Relaxed structures: F-43m AlP(110) on R-3m Ba2NF(10-14)

3 cells of AlP(110) on 2 of Ba2NF(10-14), with [1-10] along [1-210]; the film is strained by +2.9% and −2.2% in the plane and +0.4% along its normal. The learned potential PET-MAD placed the film on the substrate, for up to three pairs of terminations. DFT then relaxed up to 6 Å on each side of the interface, with the rest of the substrate held and the rest of the film rigid, and the same atoms of each slab alone.

The interface (30 Al, 32 Ba, 16 F, 16 N and 30 P atoms), relaxed in r2SCAN+rVV10:
124
Lattice="3.9768 0 0 0 16.0306 0 0 0 53.76" pbc="T T F"
Ba 0.005 0.511 6.595
Ba 0.005 8.527 6.595
Ba 3.97 4.147 6.821
F 2.002 6.34 6.783
Ba 3.97 12.162 6.821
F 2.002 14.355 6.783
N 1.993 2.205 6.943
N 1.993 10.22 6.943
F 0.005 0.23 9.39
F 0.005 8.245 9.39
Ba 1.984 2.364 9.485
N 0 4.272 9.506
Ba 1.984 10.379 9.485
N 0 12.288 9.506
Ba 1.987 6.12 9.609
Ba 1.987 14.135 9.609
Ba 0 4.276 12.308
Ba 0 12.292 12.308
F 1.988 2.158 12.389
N 1.988 6.165 12.389
F 1.988 10.173 12.389
N 1.988 14.181 12.389
Ba 0 0.039 12.469
Ba 0 8.054 12.469
Ba 1.988 6.249 15.131
Ba 1.988 14.265 15.131
N 0 0.123 15.211
F 0 4.131 15.211
N 0 8.138 15.211
F 0 12.146 15.211
Ba 1.988 2.012 15.292
Ba 1.988 10.027 15.292
Ba 0 0.207 17.954
N 1.988 2.096 18.034
F 1.988 6.104 18.034
Ba 0 8.222 17.954
N 1.988 10.111 18.034
F 1.988 14.119 18.034
Ba 0 3.985 18.115
Ba 0 12 18.115
Ba 1.988 2.18 20.777
Ba 1.988 10.195 20.777
F 0 0.062 20.857
N 0 4.069 20.857
Ba 1.988 5.958 20.937
F 0 8.077 20.857
N 0 12.084 20.857
Ba 1.988 13.973 20.937
Ba 0.004 12.193 23.566
N 1.991 14.02 23.635
F 1.989 2.105 23.742
Ba 0.003 4.094 23.701
Ba 0.007 16.002 23.698
N 1.984 6.13 23.79
Ba 3.971 7.831 23.84
F 1.986 9.939 23.774
N 3.974 0.016 26.208
F 3.962 11.746 26.241
F 3.966 3.974 26.332
Ba 2.002 14.136 26.353
Ba 1.977 9.882 26.559
Ba 1.982 5.993 26.779
Ba 1.986 1.605 26.881
N 3.967 7.94 27.154
Al 3.967 8.38 28.956
P 1.979 4.074 29.442
P 1.979 9.586 29.524
P 1.98 14.952 29.507
Al 3.967 3.115 30.122
Al 3.968 13.845 30.109
P 3.969 6.853 31.195
Al 1.98 5.558 31.389
Al 1.98 0.1 31.548
Al 1.979 10.723 31.493
P 3.968 1.391 31.625
P 3.968 12.067 31.561
Al 3.968 8.055 33.312
P 1.979 4.166 33.378
P 1.979 9.396 33.449
Al 3.968 2.853 33.513
Al 3.967 13.448 33.471
P 1.979 14.767 33.462
Al 1.978 0.102 35.376
P 3.968 1.419 35.376
Al 1.978 5.445 35.376
P 3.968 6.762 35.376
Al 1.978 10.789 35.376
P 3.968 12.106 35.376
Al 3.966 2.773 37.315
P 1.979 4.09 37.316
Al 3.966 8.117 37.315
P 1.979 9.434 37.316
Al 3.966 13.46 37.315
P 1.979 14.777 37.316
Al 1.978 0.102 39.255
P 3.968 1.419 39.256
Al 1.978 5.445 39.255
P 3.968 6.762 39.256
Al 1.978 10.789 39.255
P 3.968 12.106 39.256
Al 3.966 2.773 41.195
P 1.979 4.09 41.196
Al 3.966 8.117 41.195
P 1.979 9.434 41.196
Al 3.966 13.46 41.195
P 1.979 14.777 41.196
Al 1.981 0.121 43.108
P 3.97 1.445 43.148
Al 1.981 5.465 43.108
P 3.97 6.789 43.148
Al 1.981 10.808 43.108
P 3.97 12.132 43.148
Al 3.972 2.777 45.145
P 1.983 4.093 45.054
Al 3.972 8.121 45.145
P 1.983 9.437 45.054
Al 3.972 13.464 45.145
P 1.983 14.78 45.054
Al 1.977 0.506 46.585
Al 1.977 5.85 46.585
Al 1.977 11.193 46.585
P 3.967 1.569 47.173
P 3.967 6.912 47.173
P 3.967 12.256 47.173

The strained slab of F-43m AlP(110) alone (30 Al and 30 P atoms), relaxed in r2SCAN+rVV10:
60
Lattice="3.9768 0 0 0 16.0306 0 0 0 32" pbc="T T F"
P 1.975 4.214 7.11
P 1.978 9.557 7.115
P 1.975 14.901 7.113
Al 3.962 3.151 7.7
Al 3.966 8.495 7.702
Al 3.963 13.839 7.703
Al 1.98 0.08 9.142
Al 1.98 5.422 9.14
Al 1.982 10.766 9.143
P 3.967 1.395 9.233
P 3.968 6.737 9.235
P 3.969 12.081 9.234
P 1.978 4.09 11.137
P 1.978 9.433 11.139
P 1.976 14.777 11.137
Al 3.965 2.765 11.181
Al 3.966 8.108 11.181
Al 3.964 13.453 11.18
Al 1.975 0.076 13.093
P 3.965 1.393 13.094
Al 1.975 5.419 13.093
P 3.965 6.736 13.094
Al 1.975 10.763 13.093
P 3.965 12.08 13.094
Al 3.963 2.747 15.032
P 1.976 4.064 15.033
Al 3.963 8.091 15.032
P 1.976 9.408 15.033
Al 3.963 13.434 15.032
P 1.976 14.752 15.033
Al 1.975 0.076 16.972
P 3.965 1.393 16.973
Al 1.975 5.419 16.972
P 3.965 6.736 16.973
Al 1.975 10.763 16.972
P 3.965 12.08 16.973
Al 3.963 2.747 18.912
P 1.976 4.064 18.913
Al 3.963 8.091 18.912
P 1.976 9.408 18.913
Al 3.963 13.434 18.912
P 1.976 14.752 18.913
Al 1.978 0.095 20.825
Al 1.978 5.439 20.825
Al 1.978 10.782 20.825
P 3.967 1.419 20.866
P 3.967 6.763 20.866
P 3.967 12.106 20.866
P 1.98 4.067 22.771
P 1.98 9.411 22.771
P 1.98 14.754 22.771
Al 3.969 2.751 22.862
Al 3.969 8.095 22.862
Al 3.969 13.438 22.862
Al 1.974 0.48 24.302
Al 1.974 5.824 24.302
Al 1.974 11.167 24.302
P 3.964 1.543 24.89
P 3.964 6.887 24.89
P 3.964 12.23 24.89
